Relaxed structures from a DFT study of Cu on Ta's site at the top of the slip by 1/2[1-11] on (110) in Ta (Im-3m)

They can include metastable forms and reference structures, such as a clean host or a free molecule. Learned potentials proposed many of the starting structures, and made any amorphous part.

A guest at one site (CuTa107), relaxed in r2SCAN with the slip held:
108
Lattice="7.6326 -5.3971 0 1.9081 10.7941 0 -1.4311 0 21.1746" pbc="T T T"
Ta 5.723 -4.045 1.101
Ta 1.909 -1.353 1.1
Ta 4.769 -1.349 1.097
Ta 7.631 -1.349 1.102
Ta 3.819 1.349 1.098
Ta 6.679 1.348 1.101
Ta 0.956 1.353 1.091
Ta 2.862 4.049 1.102
Ta 5.722 4.047 1.098
Ta 8.585 4.048 1.092
Ta 1.909 6.745 1.103
Ta 4.77 6.745 1.098
Ta 3.818 -2.7 3.422
Ta 6.696 -2.703 3.45
Ta 0.002 -0.001 3.431
Ta 2.857 0.01 3.44
Ta 1.915 2.71 3.439
Ta 4.769 2.699 3.445
Ta 7.624 2.69 3.438
Ta 6.685 5.385 3.441
Ta 5.726 -0.006 3.452
Ta 0.952 5.399 3.455
Ta 3.811 5.403 3.453
Ta 2.849 8.1 3.45
Ta 5.72 -4.033 5.735
Ta 1.916 -1.364 5.734
Ta 0.973 1.341 5.742
Ta 8.569 4.058 5.744
Ta 4.774 -1.358 5.77
Ta 7.636 -1.365 5.786
Ta 3.821 1.348 5.77
Ta 6.68 1.342 5.777
Ta 5.72 4.048 5.77
Ta 2.857 4.057 5.775
Ta 1.903 6.764 5.786
Ta 4.766 6.752 5.771
Cu 0.006 -0.006 7.927
Ta 6.724 -2.822 8.119
Ta 3.817 -2.7 8.109
Ta 5.712 -0.074 8.132
Ta 2.85 0.001 8.057
Ta 1.928 2.708 8.115
Ta 4.77 2.699 8.108
Ta 7.612 2.696 8.116
Ta 0.952 5.4 8.135
Ta 6.69 5.397 8.056
Ta 3.825 5.473 8.131
Ta 2.817 8.213 8.115
Ta 1.385 0.038 10.488
Ta 8.148 5.366 10.49
Ta 5.265 -2.706 10.562
Ta 4.245 0.004 10.572
Ta 7.134 0.003 10.604
Ta 3.341 2.709 10.595
Ta 6.201 2.683 10.594
Ta 0.488 2.761 10.607
Ta 2.41 5.384 10.603
Ta 5.297 5.396 10.569
Ta 1.423 8.027 10.605
Ta 4.276 8.114 10.559
Ta 3.337 -1.359 12.922
Ta 6.194 -1.354 12.934
Ta -0.488 1.338 12.892
Ta 2.371 1.335 12.905
Ta 5.234 1.347 12.927
Ta 1.433 4.047 12.935
Ta 4.305 4.053 12.925
Ta 7.168 4.062 12.902
Ta 0.475 6.748 12.936
Ta 3.345 6.753 12.932
Ta 6.206 6.755 12.921
Ta 2.398 9.452 12.893
Ta 5.252 -2.703 15.241
Ta 1.428 -0.003 15.237
Ta 4.291 -0.005 15.241
Ta 0.481 2.689 15.24
Ta 3.343 2.695 15.245
Ta 6.197 2.703 15.242
Ta 5.25 5.402 15.239
Ta 8.113 5.4 15.235
Ta 1.427 8.103 15.239
Ta 4.289 8.1 15.241
Ta 7.154 -0.001 15.253
Ta 2.386 5.399 15.252
Ta 3.341 -1.35 17.588
Ta 6.204 -1.349 17.593
Ta -0.473 1.35 17.585
Ta 2.388 1.349 17.588
Ta 5.249 1.35 17.593
Ta 1.431 4.047 17.592
Ta 4.289 4.048 17.59
Ta 7.151 4.047 17.586
Ta 0.475 6.747 17.591
Ta 3.337 6.749 17.591
Ta 6.203 6.746 17.586
Ta 2.384 9.443 17.583
Ta 5.249 -2.701 19.932
Ta 1.428 0 19.926
Ta 4.292 -0.001 19.935
Ta 7.155 0.001 19.931
Ta 0.479 2.699 19.929
Ta 3.341 2.699 19.93
Ta 6.2 2.698 19.929
Ta 2.384 5.397 19.935
Ta 5.251 5.397 19.929
Ta 8.109 5.396 19.924
Ta 1.431 8.098 19.931
Ta 4.293 8.096 19.929

A guest at one site (CuTa107), relaxed in r2SCAN with the slip held:
108
Lattice="7.6326 -5.3971 0 1.9081 10.7941 0 -1.4311 0 21.1746" pbc="T T T"
Ta 5.732 -4.054 1.107
Ta 4.767 -1.35 1.071
Ta 7.641 -1.351 1.106
Ta 1.898 -1.346 1.108
Ta 6.678 1.346 1.102
Ta 0.955 1.351 1.106
Ta 3.808 1.355 1.105
Ta 2.863 4.048 1.103
Ta 5.725 4.048 1.102
Ta 8.587 4.047 1.103
Ta 1.909 6.745 1.103
Ta 4.773 6.75 1.104
Ta 3.82 -2.697 3.45
Ta 6.672 -2.693 3.416
Ta 0.006 0.004 3.436
Ta 2.87 -0.006 3.417
Ta 5.72 -0.001 3.449
Ta 1.904 2.692 3.436
Ta 4.763 2.696 3.446
Ta 7.636 2.703 3.443
Ta 0.949 5.389 3.45
Ta 3.812 5.394 3.442
Ta 6.686 5.403 3.448
Ta 2.866 8.103 3.45
Ta 5.749 -4.042 5.747
Ta 3.792 1.346 5.744
Cu 0.954 1.351 5.719
Ta 7.632 -1.383 5.753
Ta 1.906 -1.317 5.752
Ta 4.769 -1.35 5.754
Ta 6.667 1.331 5.753
Ta 5.725 4.048 5.755
Ta 8.579 4.035 5.754
Ta 2.87 4.061 5.754
Ta 1.909 6.746 5.756
Ta 4.783 6.763 5.753
Ta 3.813 -2.691 8.084
Ta 6.665 -2.697 8.112
Ta 0.006 -0.004 8.059
Ta 2.875 -0.003 8.107
Ta 5.732 -0.008 8.082
Ta 1.9 2.701 8.061
Ta 4.759 2.68 8.086
Ta 7.637 2.712 8.092
Ta 0.95 5.389 8.092
Ta 3.812 5.386 8.093
Ta 6.685 5.412 8.086
Ta 2.869 8.108 8.09
Ta 5.245 -2.699 10.586
Ta 1.423 -0.007 10.554
Ta 4.297 0.004 10.581
Ta 7.154 0.008 10.576
Ta 0.483 2.703 10.558
Ta 3.332 2.695 10.567
Ta 6.201 2.704 10.57
Ta 2.384 5.392 10.579
Ta 5.25 5.396 10.573
Ta 8.116 5.4 10.565
Ta 1.433 8.094 10.578
Ta 4.294 8.089 10.576
Ta 3.34 -1.349 12.926
Ta 6.203 -1.347 12.926
Ta 2.382 1.345 12.923
Ta -0.475 1.352 12.923
Ta 5.243 1.352 12.922
Ta 1.432 4.043 12.923
Ta 7.156 4.045 12.925
Ta 4.291 4.05 12.927
Ta 0.479 6.745 12.926
Ta 3.339 6.747 12.927
Ta 6.206 6.745 12.924
Ta 2.384 9.447 12.922
Ta 5.247 -2.697 15.245
Ta 1.429 -0.001 15.242
Ta 4.292 0 15.245
Ta 7.158 0.001 15.248
Ta 0.479 2.697 15.248
Ta 3.341 2.699 15.245
Ta 6.201 2.697 15.249
Ta 2.387 5.397 15.25
Ta 5.247 5.397 15.247
Ta 8.108 5.398 15.246
Ta 1.429 8.094 15.248
Ta 4.292 8.097 15.247
Ta 6.205 -1.351 17.594
Ta 3.338 -1.349 17.591
Ta -0.48 1.349 17.594
Ta 2.383 1.349 17.591
Ta 5.251 1.348 17.594
Ta 1.436 4.048 17.593
Ta 4.294 4.049 17.59
Ta 7.154 4.047 17.592
Ta 0.478 6.745 17.59
Ta 3.338 6.747 17.594
Ta 6.202 6.748 17.592
Ta 2.382 9.446 17.595
Ta 5.246 -2.696 19.94
Ta 1.432 -0.003 19.939
Ta 4.295 0.001 19.928
Ta 7.154 -0.002 19.935
Ta 0.48 2.696 19.931
Ta 3.342 2.698 19.934
Ta 6.202 2.698 19.937
Ta 2.386 5.396 19.937
Ta 5.247 5.399 19.935
Ta 8.108 5.398 19.931
Ta 1.43 8.097 19.937
Ta 4.291 8.095 19.928

A guest at one site (CuTa107), relaxed in r2SCAN with the slip held:
108
Lattice="7.6326 -5.3971 0 1.9081 10.7941 0 -1.4311 0 21.1746" pbc="T T T"
Ta 5.72 -4.042 1.083
Ta 1.915 -1.357 1.082
Ta 4.766 -1.353 1.106
Ta 7.627 -1.357 1.106
Ta 0.953 1.345 1.107
Ta 3.808 1.343 1.104
Ta 6.683 1.355 1.099
Ta 2.857 4.043 1.099
Ta 5.733 4.056 1.107
Ta 8.589 4.053 1.105
Ta 4.774 6.75 1.106
Ta 1.912 6.755 1.105
Ta 3.817 -2.698 3.427
Ta 6.682 -2.714 3.429
Cu 0 -0.002 3.422
Ta 2.843 -0.004 3.427
Ta 5.711 -0.014 3.432
Ta 1.92 2.717 3.432
Ta 4.771 2.698 3.434
Ta 7.62 2.681 3.432
Ta 0.954 5.397 3.433
Ta 3.829 5.411 3.43
Ta 6.697 5.401 3.43
Ta 2.86 8.112 3.429
Ta 4.772 -1.352 5.732
Ta 7.632 -1.358 5.738
Ta 0.949 1.338 5.728
Ta 3.809 1.342 5.739
Ta 6.684 1.355 5.744
Ta 2.857 4.043 5.744
Ta 5.731 4.053 5.739
Ta 8.589 4.059 5.73
Ta 4.771 6.748 5.731
Ta 1.91 6.757 5.738
Ta 5.715 -4.039 5.752
Ta 1.917 -1.357 5.755
Ta 3.818 -2.701 8.105
Ta 6.685 -2.702 8.086
Ta 0.001 0 8.078
Ta 2.859 -0.009 8.081
Ta 5.726 -0.001 8.09
Ta 1.908 2.688 8.085
Ta 4.769 2.698 8.088
Ta 7.631 2.712 8.086
Ta 0.953 5.398 8.089
Ta 3.813 5.398 8.089
Ta 6.684 5.404 8.079
Ta 2.856 8.1 8.087
Ta 5.251 -2.698 10.576
Ta 1.426 0.001 10.573
Ta 4.29 0.002 10.574
Ta 7.155 0.001 10.579
Ta 0.478 2.7 10.572
Ta 3.339 2.703 10.576
Ta 6.2 2.694 10.576
Ta 2.386 5.398 10.578
Ta 5.25 5.394 10.572
Ta 8.114 5.395 10.571
Ta 1.43 8.094 10.573
Ta 4.292 8.095 10.576
Ta 3.341 -1.348 12.928
Ta 6.202 -1.35 12.932
Ta -0.475 1.348 12.928
Ta 2.387 1.349 12.927
Ta 5.249 1.349 12.931
Ta 1.431 4.046 12.931
Ta 4.291 4.049 12.929
Ta 7.153 4.049 12.929
Ta 0.476 6.746 12.93
Ta 3.339 6.747 12.929
Ta 6.199 6.746 12.927
Ta 2.386 9.446 12.925
Ta 1.43 0.001 15.249
Ta 7.157 0.001 15.249
Ta 3.339 2.698 15.248
Ta 5.247 5.397 15.249
Ta 4.292 8.097 15.247
Ta 5.25 -2.701 15.252
Ta 4.296 -0.001 15.251
Ta 0.48 2.698 15.251
Ta 6.201 2.698 15.251
Ta 2.384 5.396 15.251
Ta 8.107 5.398 15.252
Ta 1.428 8.098 15.25
Ta 6.202 -1.35 17.6
Ta 3.342 -1.35 17.591
Ta -0.477 1.347 17.596
Ta 2.387 1.348 17.598
Ta 5.249 1.35 17.599
Ta 1.431 4.045 17.599
Ta 4.291 4.049 17.598
Ta 7.154 4.05 17.596
Ta 0.478 6.747 17.599
Ta 3.337 6.748 17.59
Ta 6.2 6.749 17.601
Ta 2.386 9.443 17.601
Ta 5.255 -2.703 19.946
Ta 1.423 0.003 19.944
Ta 4.292 -0.002 19.938
Ta 7.155 0.001 19.942
Ta 0.477 2.696 19.944
Ta 3.338 2.699 19.941
Ta 6.202 2.701 19.943
Ta 2.386 5.399 19.939
Ta 5.256 5.393 19.946
Ta 8.11 5.397 19.95
Ta 1.424 8.101 19.945
Ta 4.293 8.094 19.912

A guest at one site (CuTa107), relaxed in r2SCAN with the slip held:
108
Lattice="7.6326 -5.3971 0 1.9081 10.7941 0 -1.4311 0 21.1746" pbc="T T T"
Ta 5.745 -4.041 1.091
Ta 7.632 -1.368 1.089
Ta 1.909 -1.333 1.089
Ta 4.77 -1.348 1.092
Cu 0.953 1.349 1.096
Ta 3.797 1.345 1.088
Ta 6.668 1.336 1.09
Ta 5.725 4.048 1.089
Ta 8.578 4.033 1.089
Ta 2.872 4.062 1.09
Ta 1.908 6.745 1.088
Ta 4.781 6.759 1.09
Ta 3.819 -2.697 3.416
Ta 6.67 -2.693 3.442
Ta 0.002 0.003 3.414
Ta 2.867 -0.004 3.439
Ta 5.721 -0.001 3.415
Ta 1.905 2.695 3.416
Ta 4.763 2.692 3.414
Ta 7.638 2.704 3.42
Ta 0.949 5.389 3.415
Ta 3.813 5.392 3.42
Ta 6.688 5.402 3.416
Ta 2.868 8.103 3.415
Ta 5.732 -4.054 5.735
Ta 7.638 -1.355 5.737
Ta 1.903 -1.344 5.736
Ta 0.953 1.35 5.727
Ta 6.678 1.348 5.738
Ta 3.809 1.357 5.732
Ta 2.86 4.048 5.739
Ta 5.725 4.048 5.737
Ta 8.589 4.047 5.739
Ta 1.908 6.745 5.736
Ta 4.772 6.746 5.738
Ta 4.77 -1.348 5.762
Ta 3.815 -2.699 8.096
Ta 6.679 -2.7 8.091
Ta 0.004 0.001 8.091
Ta 2.866 0.001 8.087
Ta 5.723 -0.003 8.097
Ta 1.907 2.7 8.093
Ta 4.769 2.7 8.089
Ta 7.632 2.699 8.091
Ta 0.952 5.398 8.09
Ta 3.815 5.398 8.091
Ta 6.681 5.394 8.09
Ta 2.862 8.096 8.089
Ta 5.246 -2.697 10.58
Ta 1.432 -0.001 10.578
Ta 4.293 -0.001 10.581
Ta 7.158 0 10.581
Ta 0.477 2.697 10.582
Ta 3.343 2.698 10.58
Ta 6.203 2.7 10.581
Ta 2.386 5.396 10.582
Ta 5.245 5.397 10.578
Ta 8.108 5.399 10.582
Ta 1.429 8.095 10.582
Ta 4.291 8.096 10.578
Ta 6.206 -1.351 12.935
Ta 3.338 -1.349 12.929
Ta -0.478 1.35 12.936
Ta 2.385 1.349 12.934
Ta 5.251 1.348 12.934
Ta 1.436 4.047 12.933
Ta 4.294 4.048 12.929
Ta 7.154 4.047 12.932
Ta 0.478 6.744 12.93
Ta 3.336 6.748 12.932
Ta 6.2 6.748 12.934
Ta 2.381 9.447 12.933
Ta 4.295 0 15.248
Ta 4.291 8.096 15.249
Ta 5.245 -2.697 15.26
Ta 1.431 -0.003 15.258
Ta 7.156 -0.001 15.257
Ta 0.478 2.697 15.255
Ta 3.343 2.699 15.256
Ta 6.203 2.698 15.255
Ta 2.385 5.396 15.257
Ta 5.246 5.399 15.254
Ta 8.107 5.399 15.255
Ta 1.431 8.096 15.256
Ta 6.208 -1.352 17.608
Ta 3.339 -1.349 17.575
Ta -0.476 1.349 17.613
Ta 5.244 1.349 17.601
Ta 2.377 1.354 17.607
Ta 1.429 4.044 17.605
Ta 4.293 4.049 17.603
Ta 7.158 4.05 17.605
Ta 0.477 6.745 17.603
Ta 3.342 6.748 17.602
Ta 6.209 6.741 17.607
Ta 2.38 9.448 17.607
Ta 5.238 -2.692 19.919
Ta 1.444 -0.009 19.918
Ta 4.29 -0.001 19.944
Ta 7.148 -0.008 19.943
Ta 0.471 2.69 19.946
Ta 3.33 2.693 19.942
Ta 6.205 2.707 19.936
Ta 2.379 5.391 19.936
Ta 5.257 5.404 19.943
Ta 8.118 5.403 19.944
Ta 1.436 8.105 19.941
Ta 4.296 8.096 19.946

A guest at one site (CuTa107), relaxed in r2SCAN with the slip held:
108
Lattice="7.6326 -5.3971 0 1.9081 10.7941 0 -1.4311 0 21.1746" pbc="T T T"
Ta 5.729 -4.045 1.075
Ta 4.779 -1.358 1.098
Ta 7.63 -1.352 1.073
Ta 1.911 -1.343 1.072
Ta 3.813 1.342 1.075
Ta 6.67 1.341 1.076
Ta 0.945 1.359 1.098
Ta 2.859 4.04 1.075
Ta 5.719 4.039 1.08
Ta 8.593 4.054 1.077
Ta 1.913 6.754 1.08
Ta 4.775 6.756 1.075
Ta 3.811 -2.694 3.416
Ta 6.68 -2.698 3.449
Ta 0.007 -0.002 3.415
Ta 2.862 -0.001 3.41
Ta 5.717 0.003 3.414
Ta 1.914 2.693 3.416
Ta 4.768 2.697 3.416
Ta 7.633 2.698 3.422
Ta 0.953 5.396 3.42
Ta 3.816 5.397 3.419
Ta 6.679 5.398 3.421
Ta 2.863 8.099 3.416
Ta 5.721 -4.05 5.75
Ta 4.773 -1.352 5.738
Ta 1.908 -1.346 5.743
Ta 7.636 -1.349 5.749
Ta 3.817 1.347 5.745
Ta 6.68 1.346 5.743
Ta 0.952 1.351 5.739
Ta 2.863 4.046 5.741
Ta 5.723 4.045 5.742
Ta 8.585 4.05 5.744
Ta 4.771 6.749 5.742
Ta 1.909 6.75 5.742
Ta 3.814 -2.699 8.094
Ta 6.681 -2.699 8.098
Ta 0 0.002 8.096
Ta 2.865 0.001 8.097
Ta 5.726 -0.001 8.094
Ta 1.91 2.699 8.096
Ta 4.77 2.695 8.096
Ta 7.632 2.698 8.098
Ta 0.958 5.397 8.095
Ta 3.815 5.397 8.099
Ta 6.674 5.395 8.096
Ta 2.859 8.099 8.097
Ta 5.245 -2.698 10.583
Ta 1.428 -0.001 10.583
Ta 4.294 -0.002 10.584
Ta 7.16 0.002 10.584
Ta 0.479 2.699 10.586
Ta 3.342 2.695 10.583
Ta 6.202 2.699 10.582
Ta 2.386 5.397 10.582
Ta 5.244 5.397 10.586
Ta 8.108 5.398 10.586
Ta 1.432 8.099 10.584
Ta 4.292 8.095 10.584
Ta 3.342 -1.351 12.941
Ta 6.205 -1.347 12.931
Ta 2.386 1.346 12.937
Ta 5.249 1.347 12.936
Ta -0.48 1.352 12.942
Ta 1.43 4.045 12.938
Ta 4.292 4.044 12.938
Ta 7.154 4.051 12.937
Ta 0.479 6.749 12.938
Ta 3.339 6.748 12.939
Ta 6.198 6.746 12.931
Ta 2.385 9.447 12.936
Ta 5.246 -2.699 15.231
Ta 1.431 0.001 15.27
Ta 4.286 0.002 15.265
Ta 7.155 -0.001 15.259
Ta 0.483 2.694 15.265
Ta 3.338 2.695 15.265
Ta 6.201 2.699 15.258
Ta 2.385 5.397 15.261
Ta 5.249 5.398 15.26
Ta 8.117 5.394 15.266
Ta 1.433 8.098 15.264
Ta 4.287 8.101 15.264
Ta 3.349 -1.359 17.583
Ta 6.197 -1.352 17.605
Ta 2.383 1.343 17.608
Ta 5.241 1.343 17.603
Ta -0.486 1.358 17.582
Ta 1.426 4.038 17.605
Ta 4.289 4.04 17.6
Ta 7.165 4.056 17.604
Ta 6.204 6.749 17.607
Ta 0.482 6.755 17.6
Ta 3.343 6.755 17.605
Ta 2.388 9.452 17.606
Ta 5.247 -2.699 19.927
Cu 1.431 0 19.927
Ta 4.276 -0.006 19.925
Ta 7.145 -0.013 19.926
Ta 0.477 2.685 19.928
Ta 3.348 2.71 19.927
Ta 6.201 2.699 19.927
Ta 2.385 5.397 19.927
Ta 5.258 5.41 19.929
Ta 8.127 5.403 19.929
Ta 1.422 8.084 19.928
Ta 4.294 8.109 19.927
